Relaxed structures from a DFT study of a free-standing (-101) film of 8 cation layers cut from monoclinic (P21/c) HfO2; at -3% biaxial strain, bare

They can include metastable forms, forms that only their symmetry keeps from distorting, and reference structures, such as a clean host or a free molecule. Many lattices were held, and may come from another functional. Learned potentials proposed many of the starting structures, and made any amorphous part.

A bulk crystal (HfO2), relaxed in r2SCAN+rVV10 with the lattice of the film's plane held:
{"group": "P2_1/c", "cell": {"a": 5.169, "b": 5.027, "c": 5.305, "beta": 103.41}, "sites": [["Hf", "4e", 0.2769, 0.0438, 0.2058], ["O", "4e", 0.0558, 0.1895, 0.856], ["O", "4e", 0.4481, 0.7478, 0.982]]}

A film (16 Hf and 32 O atoms), relaxed in r2SCAN+rVV10:
48
Lattice="5.0274 0 0 0 6.492 0 0 0 30.4" pbc="T T F"
O 1.956 4.532 7.021
O 1.325 0.976 7.909
Hf 2.392 2.813 7.929
O 3.778 1.207 8.098
Hf 2.637 5.938 8.3
O 3.734 4.132 8.699
O 1.111 3.035 9.389
Hf 0.186 1.135 9.651
O 1.271 5.719 9.858
O 3.787 6.145 10.234
Hf 4.82 4.276 10.403
O 3.983 2.425 10.75
O 1.489 1.298 11.326
Hf 2.299 5.978 11.833
O 1.269 4.07 11.992
O 3.762 4.469 12.264
Hf 2.72 2.565 12.373
O 3.513 0.73 12.884
O 0.996 6.134 13.408
Hf 0.215 4.275 13.892
O 1.251 2.372 14.029
O 3.773 2.798 14.302
Hf 4.813 0.904 14.468
O 4.025 5.54 14.943
O 1.511 4.45 15.458
Hf 2.3 2.594 15.934
O 1.26 0.7 16.099
O 3.765 1.126 16.372
Hf 2.729 5.715 16.509
O 3.51 3.856 16.993
O 1 2.768 17.518
Hf 0.207 0.933 18.028
O 1.249 5.521 18.137
O 3.783 5.92 18.409
Hf 4.813 4.012 18.569
O 4.003 2.2 19.074
O 1.47 1.072 19.651
Hf 2.308 5.713 19.998
O 1.276 3.846 20.167
O 3.787 4.27 20.543
Hf 2.702 2.362 20.751
O 3.629 0.462 21.01
O 1.227 5.856 21.706
Hf 0.126 4.051 22.101
O 1.267 2.29 22.302
Hf 4.908 0.683 22.472
O 3.841 2.521 22.492
O 4.472 5.457 23.379
